Relaxed structures: amorphous SiO2/HfO2 with an oxide layer of 75% Yb and 25% P

Each slab has the added oxide between SiO2 below and HfO2 above. Learned potentials melted, quenched and relaxed it. DFT then relaxed only its middle, for up to 12 steps.

A slab (Hf24O110P2Si24Yb6), relaxed in r2SCAN:
166
Lattice="10.5 0 0 0 10.5 0 0 0 29" pbc="T T F"
O 4.05 3.231 5.051
O 6.595 4.036 5.124
O 1.349 4.02 5.304
O 7.47 6.649 5.315
O 6.12 1.372 5.461
O 3.249 5.728 5.534
O 5.039 7.69 5.47
Si 5.555 2.891 5.636
O 9.084 4.483 5.723
O 6.96 9.418 5.671
Si 2.902 4.169 5.784
Si 7.578 5.099 5.888
Si 6.583 7.89 5.951
O 8.576 0.774 6.143
Si 0.034 3.964 6.288
Si 3.808 7.034 6.298
Si 7.029 0.372 6.397
O 2.605 8.134 6.408
O 0.534 10.145 6.64
O 0.008 2.388 6.676
Si 9.966 0.881 6.953
O 5.448 2.96 7.242
Si 1.488 8.949 7.294
O 2.979 3.756 7.375
O 6.995 5.216 7.424
O 0.316 5.029 7.48
O 6.71 7.757 7.575
O 4.504 6.445 7.672
O 0.514 7.755 7.85
O 6.599 0.377 8.022
Si 6.077 6.374 8.142
Si 4.164 3.02 8.199
O 2.411 9.719 8.38
O 9.461 0.794 8.482
Si 0.559 6.25 8.491
O 3.743 1.508 8.608
Si 2.644 0.543 9.249
O 1.948 5.834 9.223
O 1.286 1.36 9.375
O 4.238 4.123 9.419
O 9.808 6.196 9.509
Si 6.584 0.382 9.589
O 6.165 6.39 9.734
Si 10.295 1.022 9.867
O 7.037 1.7 10.255
Si 3.041 5.09 10.252
O 6.153 9.706 10.544
O 9.799 2.366 10.568
O 7.087 4.156 10.608
O 3.211 0.142 10.676
O 10.245 10.146 10.749
Si 6.725 5.67 11.085
Si 9.624 6.236 11.106
O 3.576 6.362 11.1
O 2.493 3.965 11.253
Si 6.894 2.825 11.492
O 8.084 6.495 11.45
O -0.001 7.53 11.598
O 10.008 4.788 11.76
Si 9.7 3.213 11.944
Si 0.084 9.099 11.98
Si 3.013 10.336 12.237
O 5.583 2.522 12.325
Si 6.008 9.6 12.261
O 5.779 5.559 12.359
O 8.203 2.809 12.475
O 1.647 9.443 12.48
O 4.348 9.401 12.5
Yb 4.462 7.051 12.817
Yb 3.548 3.134 12.896
O 6.42 8.186 12.901
O 6.854 0.234 12.955
O 0.254 2.514 12.97
O 2.947 1.085 13.194
O 9.749 9.422 13.303
O 1.991 3.869 14.182
P 0.733 3.107 14.38
Yb 6.372 1.86 14.55
O 4.596 3.378 14.729
Yb 7.644 9.03 14.682
Yb 0.708 10.222 14.74
O 3.705 6.996 14.833
O 7.108 3.867 14.948
O 10.11 4.003 14.866
O 0.916 1.839 15.229
O 1.917 8.659 15.392
O 6.194 10.345 15.435
O 8.452 1.825 15.735
O 9.346 9.886 15.741
P 2.716 7.467 15.924
Hf 8.614 3.87 16.249
Hf 5.519 4.255 16.223
O 1.839 6.31 16.377
O 7.031 7.981 16.454
Si 9.025 0.652 16.695
O 5.834 2.419 16.806
O 7.288 5.339 16.892
Yb 5.447 9.181 17.049
O 3.586 7.955 17.131
O 10.396 0.929 17.501
O 10.225 4.274 17.64
O 8.031 0.321 17.943
O 2.748 0.753 17.968
O 8.072 3.166 18.032
O 2.342 3.845 18.104
O 4.843 4.819 18.065
Hf 1.204 5.529 18.212
Hf 7.321 6.775 18.232
O 9.217 7.323 18.187
Hf 1.366 2.092 18.298
Hf 6.645 1.791 18.54
O 5.499 0.059 18.623
O 1.559 7.414 18.845
O 5.539 7.652 18.807
Hf 3.593 7.506 19.368
Hf 3.875 3.913 19.516
Hf 3.861 0.583 19.588
Hf 9.194 3.962 19.575
Hf 9.371 0.337 19.662
O 5.119 2.343 19.681
O 10.458 2.261 19.701
O 0.361 9.617 19.729
Hf 10.166 7.765 19.815
O 0.053 5.545 19.856
O 7.808 5.523 19.882
O 2.947 5.665 20.01
O 7.925 2.061 20.144
O 2.617 2.227 20.062
O 8.314 9.149 20.112
O 3.144 9.251 20.076
O 3.965 0.447 21.71
O 9.214 0.448 21.704
O 3.962 3.943 21.711
O 9.212 3.945 21.706
O 3.96 7.442 21.705
O 9.21 7.443 21.699
O 1.435 0.447 21.904
O 6.682 0.443 21.901
O 1.432 3.944 21.905
O 6.681 3.942 21.904
O 1.429 7.445 21.894
O 6.68 7.444 21.893
Hf 2.549 2.196 22.195
Hf 7.798 2.193 22.188
Hf 2.546 5.696 22.189
Hf 7.796 5.694 22.183
Hf 2.546 9.194 22.186
Hf 7.796 9.193 22.181
Hf 5.211 0.441 23.296
Hf 10.46 0.443 23.292
Hf 5.21 3.942 23.296
Hf 10.457 3.944 23.294
Hf 5.209 7.441 23.289
Hf 10.457 7.444 23.286
O 1.103 2.195 23.719
O 3.912 2.197 23.675
O 6.355 2.191 23.715
O 9.161 2.196 23.666
O 1.102 5.697 23.713
O 3.91 5.697 23.666
O 6.354 5.695 23.71
O 9.159 5.699 23.662
O 1.104 9.191 23.711
O 3.912 9.192 23.661
O 6.356 9.19 23.711
O 9.161 9.195 23.656

A slab (Hf24O110P2Si24Yb6), relaxed in r2SCAN:
166
Lattice="10.5 0 0 0 10.5 0 0 0 29" pbc="T T F"
O 5.556 5.339 5.197
O 2.915 6.08 5.224
O 3.831 10.454 5.236
O 4.749 7.971 5.317
O 6.627 9.704 5.34
O 1.243 9.675 5.471
O 7.293 3.114 5.749
Si 4.431 6.442 5.702
O 9.223 9.119 5.739
Si 5.069 9.499 5.776
O 1.045 4.351 5.857
O 0.517 7.113 5.856
Si 2.395 0.167 6.034
O 1.891 1.73 6.089
Si 1.555 5.878 6.113
O 9.864 2.401 6.16
Si 6.113 4.17 6.195
Si 0.204 8.68 6.247
Si 7.862 9.688 6.417
Si 0.844 2.901 6.594
Si 8.362 2.306 6.726
O 4.822 3.277 6.668
O 8.015 0.734 6.905
O 4.457 6.346 7.316
O 5.171 9.845 7.375
O 6.718 4.893 7.534
O 2.683 10.059 7.521
O 7.599 8.615 7.632
O 1.917 5.953 7.694
O 0.293 8.938 7.854
Si 4.509 2.993 8.247
O 8.348 3.036 8.197
O 0.941 3.118 8.207
O 3.85 1.557 8.446
Si 3.371 5.82 8.379
Si 4.021 10.445 8.357
Si 7.117 3.914 8.778
O 3.652 4.265 8.796
O 5.915 2.843 8.991
Si 7.833 8.434 9.231
O 10.145 5.03 9.354
O 8.352 6.909 9.484
Si 0.085 9.007 9.453
Si 0.64 3.786 9.658
O 9.032 9.437 9.671
O 3.457 6.505 9.824
O 4.053 9.876 9.846
O 0.31 7.507 10.077
Si 9.693 6.334 10.175
O 7.111 4.57 10.268
O 6.618 8.69 10.261
O 0.989 10.051 10.272
O 10.391 2.68 10.545
O 1.865 4.451 10.606
Si 3.176 5.377 10.958
O 4.484 4.515 11.407
Si 3.907 10.489 11.354
O 3.595 1.531 11.457
Si 6.164 4.168 11.566
O 9.466 5.891 11.733
Si 6.4 8.879 11.872
Si 1.177 10.147 11.91
O 6.07 2.626 11.963
O 5.377 10.171 12.048
Si 10.27 2.25 12.117
O 2.845 6.385 12.22
O 2.727 9.69 12.161
O 0.97 1.19 12.399
O 8.886 1.635 12.563
O 5.881 7.605 12.652
O 0.113 9.225 12.683
O 7.698 9.481 12.662
O 0.12 3.671 12.898
O 6.622 4.954 12.862
Si 10.046 5.157 13.048
Yb 3.983 2.736 13.079
Yb 6.943 1.098 13.19
O 0.813 6.103 13.556
P 2.362 6.117 13.65
O 2.894 4.736 14.049
Yb 6.94 6.519 14.052
Hf 9.227 9.483 14.107
O 8.99 5.283 14.252
O 5.278 1.699 14.369
O 2.733 7.208 14.613
O 2.815 2.01 14.729
O 8.633 7.751 14.918
O 8.119 0.379 15.001
O 0.25 9.711 15.428
Yb 2.019 3.651 15.797
Hf 4.195 0.911 15.915
O 0.335 2.553 15.916
O 5.692 10.062 15.859
Hf 9.296 6.13 16.072
O 7.164 5.668 16.202
Yb 1.719 8.306 16.175
O 6.904 3.151 16.296
O 0.731 5.516 16.255
O 2.57 10.201 16.522
Hf 0.735 0.839 16.59
Hf 7.194 0.413 16.826
O 4.92 4.777 16.845
P 6.457 4.422 16.907
O 3.049 2.35 17.244
O 10.249 7.613 17.337
O 9.411 0.514 17.436
O 5.381 1.314 17.528
O 5.031 7.63 17.611
O 9.28 5.167 17.863
O 2.314 7.111 17.919
Hf 4.038 6.118 18.194
O 7.293 9.334 18.183
Hf 0.702 5.936 18.319
O 6.739 4.495 18.447
O 2.221 4.577 18.522
O 0.974 1.552 18.618
O 7.56 1.518 18.845
Hf 2.547 2.71 19.027
Yb 9.098 8.429 19.009
Hf 9.514 1.42 19.253
Hf 5.895 8.288 19.274
Hf 5.728 1.409 19.442
O 7.486 7.017 19.494
Hf 8.281 5.123 19.603
O 4.396 2.887 19.823
O 9.473 3.363 19.92
O 9.977 6.506 19.874
O 4.676 6.676 19.927
O 5.017 10.104 19.865
O 9.756 10.135 19.993
O 0.843 1.418 21.554
O 6.093 1.418 21.552
O 0.844 4.918 21.556
O 6.094 4.919 21.554
O 0.847 8.412 21.559
O 6.095 8.415 21.555
O 3.567 1.426 21.748
O 8.816 1.417 21.746
O 3.565 4.928 21.75
O 3.567 8.423 21.749
O 8.818 8.417 21.749
O 8.817 4.921 21.75
Hf 4.681 3.176 22.036
Hf 9.932 3.169 22.037
Hf 4.684 6.675 22.038
Hf 9.936 6.669 22.041
Hf 4.682 10.174 22.036
Hf 9.932 10.168 22.037
Hf 2.096 1.424 23.138
Hf 7.344 1.417 23.137
Hf 2.096 4.924 23.142
Hf 7.347 4.918 23.139
Hf 2.099 8.422 23.143
Hf 7.347 8.417 23.139
O 0.8 3.174 23.512
O 6.05 3.172 23.51
O 0.805 6.669 23.517
O 6.055 6.67 23.512
O 0.801 10.174 23.512
O 6.049 10.172 23.511
O 3.243 3.175 23.562
O 8.492 3.166 23.56
O 3.248 6.676 23.569
O 8.496 6.67 23.567
O 3.242 10.175 23.561
O 8.492 10.168 23.561

A slab (Hf24O110P2Si24Yb6), relaxed in r2SCAN:
166
Lattice="10.5 0 0 0 10.5 0 0 0 29" pbc="T T F"
O 7.792 6.409 5.208
O 9.318 0.576 5.321
O 5.131 6.697 5.316
O 0.735 9.336 5.345
O 4.4 3.028 5.398
O 6.5 4.325 5.361
O 9.634 3.344 5.492
O 7.236 1.981 5.646
O 1.735 3.892 5.583
O 2.828 7.731 5.605
O 10.344 5.91 5.699
Si 6.416 5.857 5.782
Si 8.843 1.992 5.981
Si 5.953 2.95 5.963
O 9.013 8.357 5.961
Si 0.259 4.372 6.102
Si 9.833 9.723 6.058
Si 9.035 6.769 6.163
Si 2.049 9.017 6.203
Si 3.193 3.701 6.311
O 2.794 10.474 6.31
Si 3.943 6.858 6.418
O 3.531 5.275 6.792
O 3.059 2.506 7.433
O 6.294 5.914 7.412
O 9.304 1.963 7.551
O 5.747 2.725 7.552
Si 2.815 0.906 7.663
O 0.318 4.396 7.729
O 8.743 6.346 7.736
O 4.352 7.884 7.655
O 1.593 8.544 7.685
O 9.842 10.011 7.658
Si 10.226 0.905 8.384
O 1.346 0.961 8.354
O 3.918 0.04 8.548
Si 7.461 5.685 8.514
O 7.516 4.09 8.831
Si 4.466 9.005 8.811
Si 6.194 3.058 9.055
Si 0.996 4.894 9.136
O 1.258 6.504 9.238
Si 1.705 8.07 9.256
O 5.976 9.372 9.311
O 2.411 4.209 9.383
O 6.573 1.613 9.7
O 7.188 6.562 9.84
O 3.281 8.448 9.824
O 4.981 3.701 9.904
O 9.911 0.905 9.95
O 10.417 4.367 10.276
Si 6.292 0.13 10.37
O 0.904 8.891 10.371
Si 3.42 3.581 10.527
O 2.983 2.045 10.739
O 7.742 10.451 11.122
Si 9.07 0.848 11.298
Si 7.888 6.435 11.296
Yb 3.058 0.116 11.409
O 5.095 0.055 11.4
O 9.336 7.042 11.437
Si 9.425 4.024 11.464
O 7.961 4.755 11.455
O 8.838 2.468 11.604
O 3.297 4.493 11.829
Yb 0.337 8.231 12.28
O 6.967 6.982 12.493
O 9.867 0.189 12.578
O 2.101 9.292 12.903
O 9.921 4.348 12.968
O 1.185 6.321 13.004
O 5.116 2.78 13.204
Yb 7.19 3.116 13.204
O 3.428 0.907 13.555
Yb 3.07 5.17 13.739
Si 0.084 5.516 13.902
O 4.976 6.198 13.901
Si 6.59 6.269 13.902
O 8.126 1.542 14.117
Si 9.457 0.665 14.19
P 4.226 2.071 14.21
O 7.31 4.882 14.174
O 0.218 1.53 14.743
O 3.144 3.077 14.724
O 9.795 6.707 14.741
Hf 2.647 9.759 14.729
O 9.167 9.713 14.893
O 0.947 4.655 15.012
O 2.847 6.85 15.214
O 6.868 7.3 15.192
O 5.1 1.522 15.325
O 4.364 9.161 15.542
O 1.231 9.018 15.848
Hf 4.697 7.042 15.865
Hf 1.35 2.591 16.014
Hf 8.553 8.21 15.984
O 2.399 0.796 16.187
O 4.767 5.092 16.349
Yb 1.107 6.708 16.373
Yb 5.268 0.092 16.87
O 7.254 9.272 17.239
O 1.941 4.36 17.362
O 9.758 7.517 17.388
O 0.266 2.119 17.559
Hf 1.842 9.941 17.695
O 4.008 2.281 17.81
O 6.759 3.367 17.772
O 4.943 7.394 17.763
O 2.127 7.88 17.839
Hf 4.934 4.019 17.933
O 3.79 9.959 18.381
O 0.108 9.874 18.606
P 1.984 4.832 18.834
O 5.952 0.693 18.986
O 3.393 5.521 19.006
O 0.868 5.879 18.983
Hf 7.265 9.52 19.246
O 8.474 0.679 19.276
O 1.961 0.965 19.346
Hf 3.773 7.789 19.256
Hf 0.171 7.876 19.291
Hf 10.414 1.458 19.382
Hf 7.256 2.357 19.392
Hf 3.902 1.317 19.522
O 1.884 3.661 19.804
O 9.065 3.075 19.869
O 5.335 3.163 19.917
O 8.846 8.473 19.906
O 5.517 8.681 19.939
O 1.96 8.595 20.004
O 0.197 2.043 21.528
O 3.694 2.044 21.528
O 7.195 2.045 21.53
O 0.196 7.295 21.52
O 3.697 7.296 21.52
O 7.198 7.296 21.522
O 0.197 4.57 21.718
O 3.693 4.57 21.715
O 7.195 4.572 21.718
O 0.196 9.822 21.718
O 3.701 9.823 21.717
O 7.199 9.824 21.714
Hf 1.945 3.453 22.01
Hf 5.444 3.456 22.007
Hf 8.945 3.455 22.009
Hf 1.949 8.707 22
Hf 5.449 8.707 22.001
Hf 8.947 8.707 22.003
Hf 0.197 0.79 23.112
Hf 3.699 0.79 23.111
Hf 7.198 0.791 23.111
Hf 0.198 6.043 23.105
Hf 3.696 6.043 23.103
Hf 7.196 6.043 23.105
O 1.944 2.083 23.486
O 5.442 2.088 23.484
O 8.948 2.086 23.484
O 1.947 4.893 23.535
O 5.444 4.897 23.529
O 8.945 4.895 23.532
O 1.945 7.336 23.473
O 5.447 7.338 23.475
O 8.949 7.336 23.477
O 1.949 10.141 23.531
O 5.451 10.144 23.533
O 8.945 10.142 23.536

A slab (Hf24O110P2Si24Yb6), relaxed in r2SCAN:
166
Lattice="10.5 0 0 0 10.5 0 0 0 29" pbc="T T F"
O 3.676 7.601 5.008
O 3.082 10.198 5.141
O 5.307 5.463 5.223
O 2.122 2.226 5.304
O 2.661 4.949 5.298
O 0.123 4.007 5.499
O 5.762 9.239 5.514
Si 3.829 6.07 5.604
O 0.396 0.261 5.732
O 7.292 7.121 5.748
Si 4.127 9.036 5.686
O 7.866 4.524 5.756
O 8.358 9.813 5.811
Si 1.979 0.696 5.88
O 8.884 2.026 5.857
Si 1.704 3.715 5.861
Si 6.698 5.622 6.103
Si 9.169 3.607 6.181
Si 7.172 8.71 6.18
Si 9.377 0.523 6.309
O 3.804 6.419 7.187
O 4.008 9.13 7.303
O 2.336 0.606 7.475
O 1.901 3.538 7.463
O 6.119 5.39 7.655
O 9.402 3.874 7.767
O 7.287 8.563 7.814
O 9.405 0.626 7.936
O 8.967 6.445 8.05
Si 3.455 10.267 8.299
Si 4.685 5.792 8.379
Si 9.754 5.168 8.671
O 0.86 5.498 8.724
Si 8.414 7.812 8.725
O 4.608 0.813 8.821
Si 1.977 4.264 8.894
O 3.56 4.694 9.019
O 9.697 8.788 9.061
Si 9.704 10.424 9.341
O 2.687 9.451 9.45
O 4.969 6.595 9.741
O 0.499 0.697 9.937
O 7.585 7.436 10.041
O 1.372 3.278 10.075
O 9.305 5.067 10.234
O 8.446 0.111 10.334
Si 4.509 0.996 10.509
O 2.981 1.478 10.678
Si 1.407 1.765 10.778
Si 3.088 9.27 11.001
O 4.562 9.97 11.124
Si 4.399 6.598 11.27
O 3.193 7.662 11.289
O 5.441 1.888 11.47
Si 7.263 7.527 11.584
Si 9.533 5.486 11.77
Si 8.34 10.339 11.934
O 3.824 5.288 11.987
O 1.98 9.725 12.027
O 5.782 7.005 12.077
O 7.486 8.976 12.18
O 0.921 1.651 12.341
O 8.144 6.309 12.264
O 0.217 6.405 12.375
O 9.83 9.999 12.523
O 7.738 1.125 12.601
O 9.738 4.152 12.669
O 6.506 3.805 12.93
Si 5.445 2.54 13.007
O 3.897 3.039 13.19
Yb 1.455 8.075 13.209
Si 0.334 0.482 13.388
Si 3.566 4.594 13.461
Yb 8.344 2.776 13.582
Yb 6.582 5.759 13.936
O 2.094 4.805 14.096
O 3.156 7.573 14.073
O 9.938 1.45 14.372
O 5.873 1.884 14.45
Hf 0.16 5.182 14.376
O 1.002 9.897 14.449
O 4.576 5.206 14.582
O 8.564 5.119 14.714
O 6.413 7.761 14.861
O 0.594 6.978 15.154
O 7.991 2.636 15.709
Yb 3.115 6.575 15.78
O 10.493 4.012 15.97
O 3.904 1.691 16.187
O 6.678 5.767 16.225
Yb 0.523 8.846 16.215
O 9.068 9.912 16.172
O 1.258 1.436 16.317
P 6.375 7.277 16.285
Hf 9.547 1.4 16.409
Hf 6.03 2.13 16.515
Hf 8.426 4.477 16.633
O 4.948 7.473 16.892
O 2.493 8.366 16.91
P 2.629 1.523 16.976
O 7.436 7.828 17.203
O 7.22 0.916 17.478
O 6.671 3.805 17.539
O 2.395 5.476 17.752
O 2.798 0.25 17.91
O 9.364 2.844 17.931
O 9.527 5.484 17.903
Hf 8.173 9.513 18.005
O 2.51 2.612 18.076
Yb 0.759 4.038 18.07
Hf 3.986 8.971 18.143
O 9.815 0.388 18.194
O 5.907 9.567 18.387
O 9.575 8.14 18.639
O 5.172 2.244 18.673
Hf 6.237 3.894 19.476
O 3.533 7.736 19.513
Hf 6.062 0.719 19.57
Hf 2.816 5.975 19.589
Hf 9.439 6.426 19.584
Hf 9.396 1.597 19.694
Hf 2.236 1.181 19.776
O 0.694 2.556 19.843
O 7.475 2.403 19.961
O 7.768 5.213 20.023
O 0.769 5.461 19.966
O 7.933 10.343 20.012
O 4.15 0.022 20.089
O 4.39 4.803 20.052
O 0.879 10.424 20.177
O 2.539 1.078 21.747
O 6.039 1.081 21.742
O 9.53 1.08 21.744
O 2.541 6.33 21.752
O 6.043 6.332 21.754
O 9.532 6.331 21.756
O 2.543 3.801 21.941
O 6.04 3.804 21.946
O 9.538 3.804 21.944
O 2.542 9.051 21.943
O 6.045 9.05 21.946
O 9.541 9.05 21.943
Hf 0.791 4.917 22.233
Hf 4.292 4.917 22.234
Hf 7.789 4.921 22.237
Hf 0.79 10.166 22.229
Hf 4.294 10.165 22.227
Hf 7.791 10.167 22.227
Hf 2.541 2.328 23.331
Hf 6.039 2.326 23.33
Hf 9.537 2.33 23.329
Hf 2.542 7.58 23.335
Hf 6.043 7.58 23.34
Hf 9.54 7.581 23.339
O 0.783 1.033 23.7
O 4.293 1.031 23.7
O 7.786 1.034 23.701
O 0.792 6.284 23.707
O 4.291 6.283 23.709
O 7.788 6.284 23.718
O 0.792 3.474 23.753
O 4.288 3.473 23.76
O 7.789 3.476 23.76
O 0.792 8.726 23.758
O 4.292 8.725 23.758
O 7.794 8.729 23.762

A slab (Hf24O110P2Si24Yb6), relaxed in r2SCAN:
166
Lattice="10.5 0 0 0 10.5 0 0 0 29" pbc="T T F"
O 2.317 4.683 5.01
O 4.77 3.497 5.204
O 10.159 4.002 5.173
O 4.715 6.122 5.281
O 7.372 3.883 5.563
Si 3.841 4.795 5.603
O 1.594 2.268 5.784
Si 1.159 3.825 5.799
O 6.919 7.622 5.815
O 6.469 1.469 6.036
Si 6.066 3.047 6.087
Si 8.874 3.632 6.124
O 2.811 0.039 6.157
O 8.157 9.908 6.157
Si 5.41 7.195 6.291
O 8.982 2.022 6.418
O 4.389 8.449 6.359
O 9.612 7.793 6.571
Si 7.846 0.887 6.713
Si 8.081 8.376 6.699
Si 2.26 1.358 6.933
Si 3.17 9.232 7.05
O 3.602 4.779 7.202
O 1.856 8.238 7.216
O 1.033 4.197 7.386
O 8.996 4.578 7.447
O 3.384 2.216 7.745
O 5.712 3.369 7.659
Si 0.318 7.854 7.692
O 5.585 6.609 7.806
O 1.217 0.791 8.036
Si 4.162 3.597 8.144
O 7.768 0.681 8.299
Si 10.361 4.846 8.3
O 7.567 8.204 8.258
O 3.718 9.927 8.426
O 0.245 6.421 8.466
O 10.392 9.069 8.668
Si 6.322 7.417 8.997
Si 0.954 10.183 9.284
O 3.997 3.989 9.687
O 10.217 4.207 9.749
O 5.038 8.15 9.744
Si 7.776 0.755 9.913
Si 3.772 9.235 9.882
O 2.104 9.176 9.983
O 7.178 6.553 10.078
O 8.54 2.174 10.235
O 0.499 0.662 10.529
O 6.288 0.927 10.56
O 8.457 9.981 10.58
Si 9.282 3.442 10.813
Si 4.089 4.517 11.207
O 4.177 10.054 11.17
O 8.26 4.499 11.519
O 5.575 5.099 11.463
O 2.839 5.548 11.509
Si 7.078 5.694 11.482
Si 5.544 0.168 11.809
Si 0.681 1.458 11.916
O 10.438 2.969 11.927
Yb 8.139 8.644 12.14
O 3.913 3.382 12.303
O 2.205 1.469 12.365
O 6.472 9.64 12.579
O 7.419 6.679 12.683
O 4.954 1.191 12.881
Si 2.264 5.768 13.031
O 10.285 0.751 13.141
Si 3.591 2.014 13.094
O 0.685 6.478 13.159
O 9.842 8.559 13.436
O 1.812 4.363 13.759
O 3.249 6.732 13.789
Yb 10.204 4.498 14.003
P 10.394 7.427 14.237
O 9.086 2.624 14.353
P 9.898 1.277 14.565
O 9.278 6.393 14.646
O 3.39 2.04 14.674
O 8.865 0.285 15.124
O 0.755 7.784 15.435
O 0.607 1.565 15.462
Yb 2.365 3.338 15.801
O 6.842 4.768 15.837
Yb 3.55 6.957 15.787
O 0.329 4.417 15.949
O 8.034 8.596 15.868
Yb 7.633 2.864 16.045
Hf 7.461 6.676 16.047
O 3.861 4.877 16.093
O 5.563 7.549 16.061
O 6.778 0.921 16.307
Si 7.849 10.113 16.431
O 9.122 6.308 17.463
O 9.143 10.273 17.536
O 3.998 2.71 17.569
O 9.138 2.826 17.588
Hf 5.081 4.661 17.69
O 1.359 6.35 17.79
Yb 0.13 8.181 17.754
O 6.806 9.651 17.836
O 4.214 9.895 17.77
O 1.271 10.079 17.831
O 1.318 2.92 17.864
O 6.459 3.028 17.887
Hf 0.067 4.743 17.922
O 6.607 6.402 17.943
O 4.063 6.601 17.904
Hf 5.302 1.139 18.052
Hf 0.069 1.237 18.16
Hf 5.341 8.183 18.234
Hf 2.749 2.905 19.35
O 3.872 4.61 19.308
O 9.111 8.183 19.311
Hf 2.708 9.914 19.308
Hf 7.913 2.995 19.368
O 9.167 4.649 19.441
Hf 8.018 6.364 19.37
Hf 2.653 6.456 19.371
Hf 8.066 9.899 19.417
O 3.868 1.165 19.551
O 9.166 1.2 19.616
O 6.59 1.131 19.682
O 1.352 8.172 19.689
O 3.865 8.242 19.668
O 1.339 1.213 19.799
O 1.362 4.68 19.767
O 6.676 4.671 19.842
O 6.617 8.173 19.853
O 2.506 2.927 21.445
O 7.757 2.924 21.448
O 2.502 6.434 21.443
O 7.754 6.423 21.447
O 2.508 9.925 21.44
O 7.759 9.918 21.448
O 5.233 2.925 21.642
O 10.481 2.927 21.636
O 5.229 6.425 21.639
O 10.477 6.428 21.636
O 5.234 9.925 21.641
O 10.482 9.926 21.635
Hf 1.099 1.176 21.926
Hf 6.348 1.175 21.934
Hf 1.095 4.679 21.927
Hf 6.345 4.677 21.933
Hf 1.097 8.177 21.924
Hf 6.347 8.175 21.932
Hf 3.761 2.924 23.029
Hf 9.013 2.924 23.029
Hf 3.758 6.427 23.027
Hf 9.011 6.425 23.029
Hf 3.761 9.924 23.026
Hf 9.016 9.922 23.028
O 2.47 1.178 23.397
O 7.722 1.177 23.404
O 10.162 1.174 23.449
O 2.466 4.681 23.398
O 7.72 4.677 23.402
O 2.469 8.181 23.398
O 7.72 8.174 23.405
O 4.91 1.175 23.455
O 4.907 4.676 23.455
O 10.16 4.676 23.452
O 4.909 8.173 23.454
O 10.162 8.176 23.451
